Relaxed structures: P-3m1 BaMg2Sb2(10-11) on P42/mnm TiO2(100)

2 cells of BaMg2Sb2(10-11) on 6 of TiO2(100), with [1-210] along [010]; the film is strained by −2.9% and −3.9% in the plane and +1.4% along its normal. The learned potential PET-MAD placed the film on the substrate, for up to three pairs of terminations. DFT then relaxed up to 6 Å on each side of the interface, with the rest of the substrate held and the rest of the film rigid, and the same atoms of each slab alone.

The strained slab of P-3m1 BaMg2Sb2(10-11) alone (12 Ba, 24 Mg and 24 Sb atoms), relaxed in r2SCAN+rVV10:
60
Lattice="0 4.5875 0 -17.7445 0 0 0 0 33.6" pbc="T T F"
Mg -13.529 0.442 6.704
Mg -4.656 2.736 6.704
Sb -6.083 0.442 7.118
Sb -14.955 2.735 7.118
Ba -17.45 0.441 7.415
Ba -8.577 2.735 7.415
Sb -11.014 0.442 7.716
Sb -2.142 2.735 7.716
Mg -3.525 0.441 8.627
Mg -12.398 2.735 8.627
Mg -6.529 0.441 10.018
Mg -15.401 2.735 10.018
Sb -16.807 0.44 10.89
Sb -7.935 2.734 10.89
Ba -10.433 0.44 11.195
Ba -1.561 2.734 11.196
Sb -4.069 0.443 11.445
Sb -12.941 2.736 11.445
Mg -14.335 0.447 12.315
Mg -5.463 2.741 12.315
Mg -17.242 0.427 13.797
Mg -8.37 2.721 13.797
Sb -9.762 0.43 14.665
Sb -0.89 2.724 14.665
Ba -3.388 0.436 14.922
Ba -12.261 2.73 14.922
Sb -14.758 0.443 15.184
Sb -5.886 2.736 15.184
Mg -7.28 0.447 16.054
Mg -16.153 2.741 16.054
Mg -10.187 0.427 17.536
Mg -1.315 2.721 17.536
Sb -2.707 0.43 18.404
Sb -11.58 2.724 18.404
Ba -14.078 0.436 18.661
Ba -5.206 2.73 18.661
Sb -7.704 0.443 18.923
Sb -16.576 2.736 18.923
Mg -0.226 0.447 19.793
Mg -9.098 2.741 19.793
Mg -3.132 0.427 21.276
Mg -12.004 2.721 21.276
Sb -13.397 0.43 22.143
Sb -4.525 2.724 22.143
Ba -7.023 0.436 22.401
Ba -15.895 2.73 22.401
Sb -0.654 0.435 22.698
Sb -9.526 2.729 22.698
Mg -10.943 0.434 23.557
Mg -2.071 2.728 23.557
Mg -13.927 0.435 24.962
Mg -5.054 2.728 24.962
Sb -6.441 0.435 25.874
Sb -15.313 2.728 25.874
Ba -0.007 0.433 26.185
Ba -8.879 2.727 26.185
Sb -11.391 0.432 26.452
Sb -2.519 2.726 26.452
Mg -3.939 0.433 26.919
Mg -12.812 2.727 26.919
